Relaxed structures from a DFT study of WF6 adsorbed on bare Si0.5Ge0.5(100), with buckled dimers (p(2×2))

They can include metastable forms and reference structures, such as a clean host or a free molecule. Learned potentials proposed many of the starting structures, and made any amorphous part.

A slab (F6Ge28H16Si28W), relaxed in r2SCAN+rVV10 with the first 32 atoms held:
79
Lattice="11.0667 0 0 0 11.0667 0 0 0 31" pbc="T T F"
H 3.598 0.842 5.015
H 9.121 0.841 5.006
H 4.704 1.916 5.021
H 10.257 1.954 5.036
H 0.807 3.582 5.037
H 6.372 3.599 5.017
H 1.93 4.685 5.029
H 7.483 4.721 5.046
H 9.133 6.326 5.044
H 3.584 6.371 5
H 4.724 7.489 5.036
H 10.237 7.505 5.044
H 0.831 9.102 5.049
H 6.342 9.119 5.042
H 1.928 10.234 5.017
H 7.467 10.225 5.018
Ge 2.767 0 5.959
Ge 8.3 0 5.959
Si 0 2.767 5.959
Ge 5.533 2.767 5.959
Ge 2.767 5.533 5.959
Si 8.3 5.533 5.959
Si 0 8.3 5.959
Si 5.533 8.3 5.959
Si 1.383 1.383 7.343
Ge 6.917 1.383 7.343
Si 4.15 4.15 7.343
Ge 9.683 4.15 7.343
Si 1.383 6.917 7.343
Si 6.917 6.917 7.343
Ge 4.15 9.683 7.343
Ge 9.683 9.683 7.343
Si 2.712 2.828 8.672
Si 0.043 5.526 8.703
Ge 5.545 5.517 8.725
Ge 2.773 8.255 8.744
Si 8.242 8.323 8.686
Si 5.54 11.054 8.716
Ge 0.008 0.032 8.764
Ge 8.35 2.718 8.789
Ge 4.088 1.39 9.974
Ge 9.631 6.904 9.974
Si 6.945 4.133 10.061
Si 1.364 4.156 10.136
Si 1.409 9.672 10.051
Si 9.738 1.384 10.237
Ge 4.188 6.905 10.232
Ge 6.889 9.682 10.176
Ge 5.524 2.751 11.385
Si 8.264 5.542 11.36
Ge 11.041 8.314 11.386
Si 2.757 11.049 11.361
Si 0.044 2.787 11.568
Ge 2.747 5.493 11.637
Ge 8.339 11.061 11.641
Si 5.549 8.3 11.657
Si 1.496 1.371 12.83
Si 4.069 9.745 12.849
Ge 9.615 4.208 12.867
Si 7.04 6.879 12.872
Ge 6.999 1.543 13.014
Ge 4.146 3.998 12.999
Ge 1.446 7.083 13.01
Si 9.635 9.525 12.972
Si 4.877 0.716 13.625
Si 0.622 10.414 13.579
Si 10.383 6.312 13.657
Si 6.186 4.926 13.894
Ge 2.353 8.931 14.432
Ge 3.158 2.224 14.474
Ge 7.948 3.291 14.545
Ge 8.671 7.843 14.482
F 3.165 5.752 15.495
F 5.764 5.457 15.611
F 4.714 7.75 16.091
W 4.354 6.124 16.878
F 4.229 4.368 17.405
F 3.054 6.802 17.964
F 5.677 6.403 18.138

A slab (F6Ge28H16Si28W), relaxed in r2SCAN+rVV10 with the first 32 atoms held:
79
Lattice="11.0667 0 0 0 11.0667 0 0 0 31" pbc="T T F"
H 3.598 0.842 5.015
H 9.121 0.841 5.006
H 4.704 1.916 5.021
H 10.257 1.954 5.036
H 0.807 3.582 5.037
H 6.372 3.599 5.017
H 1.93 4.685 5.029
H 7.483 4.721 5.046
H 9.133 6.326 5.044
H 3.584 6.371 5
H 4.724 7.489 5.036
H 10.237 7.505 5.044
H 0.831 9.102 5.049
H 6.342 9.119 5.042
H 1.928 10.234 5.017
H 7.467 10.225 5.018
Ge 2.767 0 5.959
Ge 8.3 0 5.959
Si 0 2.767 5.959
Ge 5.533 2.767 5.959
Ge 2.767 5.533 5.959
Si 8.3 5.533 5.959
Si 0 8.3 5.959
Si 5.533 8.3 5.959
Si 1.383 1.383 7.343
Ge 6.917 1.383 7.343
Si 4.15 4.15 7.343
Ge 9.683 4.15 7.343
Si 1.383 6.917 7.343
Si 6.917 6.917 7.343
Ge 4.15 9.683 7.343
Ge 9.683 9.683 7.343
Si 2.716 2.811 8.666
Si 0.046 5.523 8.701
Ge 5.549 5.519 8.724
Ge 2.76 8.271 8.742
Si 8.258 8.312 8.69
Si 5.537 11.057 8.714
Ge 11.059 0.044 8.762
Ge 8.342 2.728 8.793
Ge 4.125 1.424 9.991
Ge 9.649 6.897 9.999
Si 1.417 9.718 10.048
Si 1.35 4.126 10.114
Si 6.953 4.152 10.076
Si 9.713 1.38 10.249
Ge 4.175 6.905 10.214
Ge 6.902 9.681 10.156
Si 2.756 0.023 11.355
Ge 5.569 2.77 11.409
Si 8.283 5.543 11.396
Ge 0.003 8.354 11.379
Si 0.035 2.771 11.572
Ge 2.767 5.427 11.577
Si 5.57 8.281 11.611
Ge 8.298 0.003 11.66
Si 1.518 1.401 12.847
Si 4.161 9.807 12.757
Ge 9.55 4.098 12.918
Ge 1.3 6.859 12.914
Si 7.024 6.891 12.888
Si 9.63 9.526 12.94
Ge 6.869 1.488 13.025
Ge 4.103 3.967 13.029
Si 6.206 4.841 13.642
Si 10.232 6.218 13.658
Si 0.473 10.579 13.676
Ge 2.217 8.919 13.803
Si 4.887 0.576 14.007
Ge 8.65 7.861 14.481
Ge 3.109 2.239 14.552
Ge 7.832 3.241 14.556
F 5.334 8.276 15.511
F 5.316 10.951 15.527
F 2.705 8.652 15.646
W 4.396 9.344 16.684
F 3.312 10.703 17.232
F 5.887 9.789 17.7
F 3.793 7.984 17.785

A slab (F6Ge28H16Si28W), relaxed in r2SCAN+rVV10 with the first 32 atoms held:
79
Lattice="11.0667 0 0 0 11.0667 0 0 0 31" pbc="T T F"
H 3.598 0.842 5.015
H 9.121 0.841 5.006
H 4.704 1.916 5.021
H 10.257 1.954 5.036
H 0.807 3.582 5.037
H 6.372 3.599 5.017
H 1.93 4.685 5.029
H 7.483 4.721 5.046
H 9.133 6.326 5.044
H 3.584 6.371 5
H 4.724 7.489 5.036
H 10.237 7.505 5.044
H 0.831 9.102 5.049
H 6.342 9.119 5.042
H 1.928 10.234 5.017
H 7.467 10.225 5.018
Ge 2.767 0 5.959
Ge 8.3 0 5.959
Si 0 2.767 5.959
Ge 5.533 2.767 5.959
Ge 2.767 5.533 5.959
Si 8.3 5.533 5.959
Si 0 8.3 5.959
Si 5.533 8.3 5.959
Si 1.383 1.383 7.343
Ge 6.917 1.383 7.343
Si 4.15 4.15 7.343
Ge 9.683 4.15 7.343
Si 1.383 6.917 7.343
Si 6.917 6.917 7.343
Ge 4.15 9.683 7.343
Ge 9.683 9.683 7.343
Si 2.713 2.828 8.671
Si 0.043 5.526 8.704
Ge 5.545 5.517 8.725
Ge 2.773 8.255 8.745
Si 8.241 8.323 8.686
Si 5.54 11.053 8.716
Ge 0.009 0.031 8.764
Ge 8.35 2.718 8.789
Ge 4.085 1.388 9.973
Ge 9.629 6.902 9.974
Si 6.943 4.131 10.061
Si 1.365 4.156 10.136
Si 1.407 9.669 10.052
Si 9.738 1.382 10.237
Ge 4.188 6.904 10.233
Ge 6.887 9.679 10.177
Ge 5.521 2.747 11.385
Si 8.262 5.541 11.361
Ge 11.041 8.308 11.388
Si 2.756 11.046 11.36
Si 0.045 2.787 11.566
Ge 2.748 5.493 11.64
Ge 8.339 11.056 11.638
Si 5.548 8.298 11.66
Si 1.496 1.371 12.83
Si 4.064 9.744 12.849
Ge 9.617 4.208 12.862
Si 7.038 6.875 12.876
Ge 6.999 1.537 13.01
Ge 4.147 3.996 13.002
Ge 1.448 7.083 13.015
Si 9.635 9.523 12.971
Si 4.877 0.713 13.624
Si 0.622 10.414 13.577
Si 10.384 6.312 13.657
Si 6.194 4.915 13.893
Ge 2.349 8.935 14.437
Ge 3.158 2.22 14.476
Ge 7.955 3.281 14.536
Ge 8.67 7.841 14.483
F 3.196 5.792 15.538
F 5.784 5.41 15.624
F 4.844 7.776 15.885
W 4.436 6.257 16.846
F 4.257 4.577 17.563
F 3.19 7.096 17.882
F 5.805 6.621 18.034

A slab (F6Ge28H16Si28W), relaxed in r2SCAN+rVV10 with the first 32 atoms held:
79
Lattice="11.0667 0 0 0 11.0667 0 0 0 31" pbc="T T F"
H 3.598 0.842 5.015
H 9.121 0.841 5.006
H 4.704 1.916 5.021
H 10.257 1.954 5.036
H 0.807 3.582 5.037
H 6.372 3.599 5.017
H 1.93 4.685 5.029
H 7.483 4.721 5.046
H 9.133 6.326 5.044
H 3.584 6.371 5
H 4.724 7.489 5.036
H 10.237 7.505 5.044
H 0.831 9.102 5.049
H 6.342 9.119 5.042
H 1.928 10.234 5.017
H 7.467 10.225 5.018
Ge 2.767 0 5.959
Ge 8.3 0 5.959
Si 0 2.767 5.959
Ge 5.533 2.767 5.959
Ge 2.767 5.533 5.959
Si 8.3 5.533 5.959
Si 0 8.3 5.959
Si 5.533 8.3 5.959
Si 1.383 1.383 7.343
Ge 6.917 1.383 7.343
Si 4.15 4.15 7.343
Ge 9.683 4.15 7.343
Si 1.383 6.917 7.343
Si 6.917 6.917 7.343
Ge 4.15 9.683 7.343
Ge 9.683 9.683 7.343
Si 2.713 2.826 8.671
Si 0.043 5.523 8.702
Ge 5.543 5.522 8.722
Ge 2.771 8.254 8.742
Si 8.242 8.324 8.686
Si 5.541 11.061 8.719
Ge 0.005 0.03 8.763
Ge 8.348 2.718 8.79
Ge 4.107 1.413 9.985
Ge 9.654 6.924 9.972
Si 1.425 9.688 10.046
Si 1.354 4.141 10.133
Si 6.96 4.153 10.056
Si 9.728 1.372 10.241
Ge 4.184 6.899 10.232
Ge 6.89 9.682 10.177
Ge 5.557 2.788 11.397
Si 8.283 5.557 11.354
Ge 11.065 8.325 11.389
Si 2.778 11.055 11.351
Si 0.054 2.746 11.57
Ge 2.737 5.474 11.621
Si 5.536 8.31 11.648
Ge 8.342 11.044 11.661
Si 1.498 1.319 12.842
Ge 9.629 4.188 12.848
Si 4.04 9.741 12.837
Si 7.02 6.889 12.86
Ge 6.923 1.498 12.985
Ge 4.058 3.956 13.04
Ge 1.452 7.061 13.004
Si 9.649 9.505 12.989
Si 6.169 4.844 13.618
Si 0.658 10.347 13.601
Si 10.399 6.28 13.659
Si 4.895 0.58 13.895
Ge 7.873 3.304 14.427
Ge 3.102 2.186 14.545
Ge 8.678 7.804 14.475
Ge 2.399 8.858 14.468
F 5.348 10.979 15.555
F 7.978 11.063 15.735
F 6.612 9.131 16.826
F 6.49 1.713 16.977
W 6.679 10.952 17.063
F 5.257 10.892 18.247
F 7.899 10.897 18.418

A slab (F6Ge28H16Si28W), relaxed in r2SCAN+rVV10 with the first 32 atoms held:
79
Lattice="11.0667 0 0 0 11.0667 0 0 0 31" pbc="T T F"
H 3.598 0.842 5.015
H 9.121 0.841 5.006
H 4.704 1.916 5.021
H 10.257 1.954 5.036
H 0.807 3.582 5.037
H 6.372 3.599 5.017
H 1.93 4.685 5.029
H 7.483 4.721 5.046
H 9.133 6.326 5.044
H 3.584 6.371 5
H 4.724 7.489 5.036
H 10.237 7.505 5.044
H 0.831 9.102 5.049
H 6.342 9.119 5.042
H 1.928 10.234 5.017
H 7.467 10.225 5.018
Ge 2.767 0 5.959
Ge 8.3 0 5.959
Si 0 2.767 5.959
Ge 5.533 2.767 5.959
Ge 2.767 5.533 5.959
Si 8.3 5.533 5.959
Si 0 8.3 5.959
Si 5.533 8.3 5.959
Si 1.383 1.383 7.343
Ge 6.917 1.383 7.343
Si 4.15 4.15 7.343
Ge 9.683 4.15 7.343
Si 1.383 6.917 7.343
Si 6.917 6.917 7.343
Ge 4.15 9.683 7.343
Ge 9.683 9.683 7.343
Si 2.715 2.821 8.672
Si 0.043 5.522 8.704
Ge 5.534 5.529 8.72
Ge 2.772 8.257 8.746
Si 8.243 8.319 8.684
Si 5.539 11.057 8.714
Ge 0.013 0.027 8.768
Ge 8.346 2.726 8.786
Ge 4.093 1.388 9.982
Si 6.935 4.145 10.043
Ge 9.641 6.909 9.976
Si 1.366 4.151 10.137
Si 1.418 9.673 10.066
Si 9.734 1.387 10.23
Ge 4.18 6.907 10.245
Ge 6.888 9.677 10.167
Si 8.226 5.572 11.339
Ge 5.497 2.8 11.366
Ge 11.042 8.312 11.397
Si 2.76 11.057 11.384
Si 0.062 2.755 11.567
Ge 2.739 5.48 11.645
Ge 8.366 11.033 11.623
Si 5.548 8.316 11.658
Ge 9.665 4.267 12.791
Si 1.51 1.365 12.876
Ge 6.886 1.431 12.922
Si 7.043 6.911 12.879
Si 4.038 9.713 12.878
Ge 4.151 4.002 13.014
Ge 1.437 7.068 13.022
Si 9.672 9.535 12.986
Si 0.664 10.398 13.628
Si 4.769 0.697 13.674
Si 10.363 6.364 13.703
Ge 7.731 3.399 14.089
Si 6.001 5.144 14.058
Ge 8.648 7.893 14.51
Ge 2.374 8.862 14.509
Ge 3.121 2.27 14.552
F 9.653 1.327 15.207
F 5.681 5.545 15.581
F 10.945 3.184 16
W 9.135 2.815 16.208
F 8.939 4.676 16.268
F 7.707 1.699 16.617
F 9.124 3.03 18.046

A slab (F6Ge28H16Si28W), relaxed in r2SCAN+rVV10 with the first 32 atoms held:
79
Lattice="11.0667 0 0 0 11.0667 0 0 0 31" pbc="T T F"
H 3.598 0.842 5.015
H 9.121 0.841 5.006
H 4.704 1.916 5.021
H 10.257 1.954 5.036
H 0.807 3.582 5.037
H 6.372 3.599 5.017
H 1.93 4.685 5.029
H 7.483 4.721 5.046
H 9.133 6.326 5.044
H 3.584 6.371 5
H 4.724 7.489 5.036
H 10.237 7.505 5.044
H 0.831 9.102 5.049
H 6.342 9.119 5.042
H 1.928 10.234 5.017
H 7.467 10.225 5.018
Ge 2.767 0 5.959
Ge 8.3 0 5.959
Si 0 2.767 5.959
Ge 5.533 2.767 5.959
Ge 2.767 5.533 5.959
Si 8.3 5.533 5.959
Si 0 8.3 5.959
Si 5.533 8.3 5.959
Si 1.383 1.383 7.343
Ge 6.917 1.383 7.343
Si 4.15 4.15 7.343
Ge 9.683 4.15 7.343
Si 1.383 6.917 7.343
Si 6.917 6.917 7.343
Ge 4.15 9.683 7.343
Ge 9.683 9.683 7.343
Si 2.726 2.816 8.677
Si 0.045 5.519 8.7
Ge 5.532 5.537 8.72
Ge 2.769 8.259 8.746
Si 8.243 8.316 8.685
Si 5.542 11.059 8.713
Ge 0.011 0.026 8.767
Ge 8.338 2.726 8.787
Ge 4.117 1.391 10.001
Si 6.946 4.165 10.046
Ge 9.654 6.915 9.974
Si 1.365 4.144 10.127
Si 1.43 9.69 10.065
Si 9.719 1.378 10.225
Ge 4.174 6.908 10.246
Ge 6.881 9.673 10.163
Si 8.253 5.575 11.348
Ge 5.465 2.885 11.376
Ge 11.048 8.33 11.389
Si 2.785 11.046 11.39
Si 0.071 2.725 11.543
Ge 2.727 5.476 11.635
Ge 8.352 11.024 11.63
Si 5.535 8.323 11.658
Ge 9.705 4.232 12.801
Si 1.507 1.345 12.857
Ge 6.791 1.424 12.86
Si 7.033 6.912 12.857
Si 4.027 9.716 12.887
Ge 4.085 3.995 13.05
Ge 1.425 7.063 13.002
Si 9.656 9.516 12.994
Si 0.66 10.375 13.605
Si 10.357 6.345 13.691
Si 4.807 0.571 13.984
Ge 7.738 3.454 14.002
Si 5.959 5.159 14.011
Ge 8.64 7.859 14.5
Ge 2.356 8.845 14.5
Ge 3.065 2.246 14.571
F 8.141 11.047 15.096
F 5.612 0.188 15.463
F 5.717 5.556 15.549
W 7.365 1.547 15.71
F 5.869 2.626 15.951
F 9.051 2.053 16.276
F 7.084 1.16 17.51

A slab (F6Ge28H16Si28W), relaxed in r2SCAN+rVV10 with the first 32 atoms held:
79
Lattice="11.0667 0 0 0 11.0667 0 0 0 31" pbc="T T F"
H 3.598 0.842 5.015
H 9.121 0.841 5.006
H 4.704 1.916 5.021
H 10.257 1.954 5.036
H 0.807 3.582 5.037
H 6.372 3.599 5.017
H 1.93 4.685 5.029
H 7.483 4.721 5.046
H 9.133 6.326 5.044
H 3.584 6.371 5
H 4.724 7.489 5.036
H 10.237 7.505 5.044
H 0.831 9.102 5.049
H 6.342 9.119 5.042
H 1.928 10.234 5.017
H 7.467 10.225 5.018
Ge 2.767 0 5.959
Ge 8.3 0 5.959
Si 0 2.767 5.959
Ge 5.533 2.767 5.959
Ge 2.767 5.533 5.959
Si 8.3 5.533 5.959
Si 0 8.3 5.959
Si 5.533 8.3 5.959
Si 1.383 1.383 7.343
Ge 6.917 1.383 7.343
Si 4.15 4.15 7.343
Ge 9.683 4.15 7.343
Si 1.383 6.917 7.343
Si 6.917 6.917 7.343
Ge 4.15 9.683 7.343
Ge 9.683 9.683 7.343
Si 2.715 2.828 8.67
Si 0.041 5.531 8.704
Ge 5.543 5.511 8.729
Ge 2.773 8.258 8.74
Si 8.242 8.323 8.688
Si 5.541 11.052 8.715
Ge 0.011 0.03 8.761
Ge 8.338 2.723 8.789
Ge 4.085 1.381 9.97
Ge 9.62 6.896 9.979
Si 6.935 4.125 10.08
Si 1.375 4.167 10.132
Si 1.394 9.655 10.053
Si 9.737 1.388 10.22
Ge 4.195 6.913 10.225
Ge 6.888 9.678 10.18
Si 2.765 11.028 11.349
Ge 5.485 2.732 11.419
Si 8.248 5.545 11.372
Ge 11.038 8.294 11.4
Si 0.025 2.818 11.54
Ge 2.734 5.534 11.634
Ge 8.356 11.059 11.625
Si 5.561 8.283 11.664
Si 1.429 1.348 12.77
Si 4.059 9.711 12.844
Ge 9.63 4.239 12.861
Si 7.057 6.884 12.902
Ge 7.071 1.569 13.009
Ge 4.232 4.155 12.996
Ge 1.464 7.105 13.049
Si 9.639 9.533 12.97
Si 5.008 0.619 13.585
Si 0.629 10.387 13.585
Si 10.398 6.344 13.661
Si 6.244 4.976 14.03
Ge 3.269 2.192 14.097
Ge 8.68 7.87 14.504
Ge 2.366 8.941 14.496
Ge 8.008 3.293 14.555
F 3.121 5.859 15.289
F 5.858 5.397 15.654
F 4.913 7.733 15.835
W 4.26 6.289 16.782
F 4.095 4.548 17.323
F 2.873 7.116 17.675
F 5.417 6.666 18.215

A slab (F6Ge28H16Si28W), relaxed in r2SCAN+rVV10 with the first 32 atoms held:
79
Lattice="11.0667 0 0 0 11.0667 0 0 0 31" pbc="T T F"
H 3.598 0.842 5.015
H 9.121 0.841 5.006
H 4.704 1.916 5.021
H 10.257 1.954 5.036
H 0.807 3.582 5.037
H 6.372 3.599 5.017
H 1.93 4.685 5.029
H 7.483 4.721 5.046
H 9.133 6.326 5.044
H 3.584 6.371 5
H 4.724 7.489 5.036
H 10.237 7.505 5.044
H 0.831 9.102 5.049
H 6.342 9.119 5.042
H 1.928 10.234 5.017
H 7.467 10.225 5.018
Ge 2.767 0 5.959
Ge 8.3 0 5.959
Si 0 2.767 5.959
Ge 5.533 2.767 5.959
Ge 2.767 5.533 5.959
Si 8.3 5.533 5.959
Si 0 8.3 5.959
Si 5.533 8.3 5.959
Si 1.383 1.383 7.343
Ge 6.917 1.383 7.343
Si 4.15 4.15 7.343
Ge 9.683 4.15 7.343
Si 1.383 6.917 7.343
Si 6.917 6.917 7.343
Ge 4.15 9.683 7.343
Ge 9.683 9.683 7.343
Si 2.714 2.826 8.673
Si 0.041 5.529 8.704
Ge 5.543 5.512 8.727
Ge 2.772 8.258 8.737
Si 8.243 8.324 8.69
Si 5.543 11.054 8.714
Ge 0.009 0.032 8.762
Ge 8.339 2.722 8.787
Ge 4.095 1.388 9.975
Ge 9.63 6.902 9.982
Si 1.399 9.661 10.049
Si 6.94 4.13 10.073
Si 1.365 4.157 10.136
Si 9.731 1.387 10.223
Ge 4.19 6.911 10.221
Ge 6.893 9.687 10.181
Si 2.773 11.03 11.346
Ge 5.495 2.747 11.418
Si 8.258 5.543 11.365
Ge 11.049 8.302 11.401
Ge 8.356 0 11.644
Si 0.01 2.81 11.553
Ge 2.724 5.528 11.625
Si 5.56 8.287 11.647
Si 1.41 1.317 12.768
Si 4.057 9.699 12.84
Ge 9.605 4.229 12.883
Si 7.055 6.886 12.871
Ge 7.058 1.583 13.026
Ge 4.215 4.15 12.986
Ge 1.455 7.089 13.046
Si 9.645 9.528 12.98
Si 5.002 0.607 13.586
Si 0.646 10.348 13.614
Si 10.386 6.333 13.665
Si 6.197 5.024 14.032
Ge 3.256 2.176 14.065
Ge 8.668 7.861 14.491
Ge 2.4 8.888 14.516
Ge 7.955 3.326 14.593
F 2.901 5.546 15.412
F 5.755 5.616 15.583
F 4.363 3.735 16.64
F 4.285 7.34 16.772
W 4.066 5.53 16.947
F 2.605 5.453 18.072
F 5.239 5.468 18.417

A slab (F6Ge28H16Si28W), relaxed in r2SCAN+rVV10 with the first 32 atoms held:
79
Lattice="11.0667 0 0 0 11.0667 0 0 0 31" pbc="T T F"
H 3.598 0.842 5.015
H 9.121 0.841 5.006
H 4.704 1.916 5.021
H 10.257 1.954 5.036
H 0.807 3.582 5.037
H 6.372 3.599 5.017
H 1.93 4.685 5.029
H 7.483 4.721 5.046
H 9.133 6.326 5.044
H 3.584 6.371 5
H 4.724 7.489 5.036
H 10.237 7.505 5.044
H 0.831 9.102 5.049
H 6.342 9.119 5.042
H 1.928 10.234 5.017
H 7.467 10.225 5.018
Ge 2.767 0 5.959
Ge 8.3 0 5.959
Si 0 2.767 5.959
Ge 5.533 2.767 5.959
Ge 2.767 5.533 5.959
Si 8.3 5.533 5.959
Si 0 8.3 5.959
Si 5.533 8.3 5.959
Si 1.383 1.383 7.343
Ge 6.917 1.383 7.343
Si 4.15 4.15 7.343
Ge 9.683 4.15 7.343
Si 1.383 6.917 7.343
Si 6.917 6.917 7.343
Ge 4.15 9.683 7.343
Ge 9.683 9.683 7.343
Si 2.714 2.818 8.667
Si 0.048 5.516 8.697
Ge 5.549 5.516 8.725
Ge 2.759 8.271 8.743
Si 8.259 8.312 8.689
Si 5.543 11.058 8.716
Ge 11.056 0.046 8.763
Ge 8.345 2.724 8.794
Ge 4.125 1.427 9.981
Ge 9.665 6.9 9.985
Si 1.41 9.715 10.044
Si 1.345 4.125 10.126
Si 6.958 4.151 10.075
Ge 4.173 6.904 10.214
Ge 6.909 9.684 10.163
Si 9.713 1.381 10.259
Si 2.739 0.049 11.335
Ge 5.569 2.772 11.416
Si 8.288 5.554 11.382
Ge 11.043 8.361 11.374
Si 0.041 2.761 11.59
Ge 2.761 5.439 11.59
Si 5.565 8.285 11.608
Ge 8.315 11.056 11.68
Si 4.136 9.816 12.73
Si 1.505 1.363 12.861
Ge 9.556 4.117 12.912
Ge 1.308 6.895 12.937
Si 7.027 6.895 12.881
Ge 6.872 1.482 13.031
Ge 4.086 3.964 13.043
Si 9.669 9.522 12.957
Si 6.189 4.845 13.647
Si 10.233 6.243 13.686
Ge 2.168 8.994 13.807
Si 0.413 10.649 13.94
Si 4.859 0.587 13.993
Ge 7.829 3.256 14.548
Ge 8.639 7.88 14.487
Ge 3.08 2.24 14.564
F 5.386 8.303 15.537
F 5.258 10.909 15.543
F 2.83 8.748 15.707
W 4.477 9.335 16.754
F 3.42 10.691 17.355
F 5.973 9.746 17.765
F 3.939 7.987 17.89

A slab (Ge28H16Si28), relaxed in r2SCAN+rVV10 with the first 32 atoms held:
72
Lattice="11.0667 0 0 0 11.0667 0 0 0 27" pbc="T T F"
H 3.598 0.842 5.015
H 9.121 0.841 5.006
H 4.704 1.916 5.021
H 10.257 1.954 5.036
H 0.807 3.582 5.037
H 6.372 3.599 5.017
H 1.93 4.685 5.029
H 7.483 4.721 5.046
H 9.133 6.326 5.044
H 3.584 6.371 5
H 4.724 7.489 5.036
H 10.237 7.505 5.044
H 0.831 9.102 5.049
H 6.342 9.119 5.042
H 1.928 10.234 5.017
H 7.467 10.225 5.018
Ge 2.767 0 5.959
Ge 8.3 0 5.959
Si 0 2.767 5.959
Ge 5.533 2.767 5.959
Ge 2.767 5.533 5.959
Si 8.3 5.533 5.959
Si 0 8.3 5.959
Si 5.533 8.3 5.959
Si 1.383 1.383 7.343
Ge 6.917 1.383 7.343
Si 4.15 4.15 7.343
Ge 9.683 4.15 7.343
Si 1.383 6.917 7.343
Si 6.917 6.917 7.343
Ge 4.15 9.683 7.343
Ge 9.683 9.683 7.343
Si 2.717 2.818 8.669
Si 0.045 5.509 8.694
Ge 5.545 5.518 8.73
Ge 2.755 8.276 8.743
Si 8.253 8.311 8.686
Si 5.551 11.056 8.713
Ge 11.062 0.043 8.767
Ge 8.348 2.722 8.793
Ge 4.111 1.398 9.972
Ge 9.647 6.884 9.967
Si 1.347 4.128 10.134
Si 6.952 4.138 10.074
Si 1.396 9.695 10.063
Ge 4.173 6.921 10.217
Ge 6.914 9.692 10.173
Si 9.724 1.39 10.258
Si 2.722 0.051 11.35
Ge 5.524 2.774 11.407
Si 8.271 5.547 11.372
Ge 10.99 8.345 11.367
Si 0.051 2.762 11.606
Ge 2.742 5.479 11.592
Si 5.557 8.305 11.622
Ge 8.354 11.045 11.681
Si 4.14 9.824 12.805
Si 1.477 1.323 12.887
Ge 9.582 4.167 12.9
Si 7.046 6.928 12.877
Ge 6.969 1.523 13.038
Ge 4.095 4.026 13.036
Ge 1.324 6.951 12.967
Si 9.747 9.567 12.994
Si 6.209 4.887 13.645
Si 4.813 0.811 13.67
Si 10.245 6.299 13.676
Ge 2.004 9.174 13.671
Si 0.358 10.743 14.213
Ge 3.072 2.281 14.529
Ge 7.865 3.315 14.549
Ge 8.649 7.925 14.487
